Relaxed crystal structures

TlReO4 (P4/nbm), relaxed in r2SCAN:
{"group": "P4/nbm", "origin": 2, "cell": {"a": 6.731, "c": 4.9}, "sites": [["Tl", "2a", 0.25, 0.25, 0], ["Re", "2d", 0.75, 0.25, 0.5], ["O", "8m", 0.6031, 0.3969, 0.2915]]}

TlTcO4 (I41/amd), relaxed in r2SCAN:
{"group": "I4_1/amd", "origin": 2, "cell": {"a": 8.169, "c": 7.331}, "sites": [["Tl", "4a", 0, 0.75, 0.125], ["Tc", "4b", 0, 0.25, 0.375], ["O", "16h", 0, 0.0808, 0.2362]]}

TlReO4 (Cmcm), relaxed in r2SCAN:
{"group": "Cmcm", "cell": {"a": 8.195, "b": 7.35, "c": 8.11}, "sites": [["Tl", "4c", 0, 0.6109, 0.25], ["Re", "4c", 0, 0.1112, 0.25], ["O", "8g", 0.1711, -0.0272, 0.25], ["O", "8f", 0, 0.25, 0.0777]]}
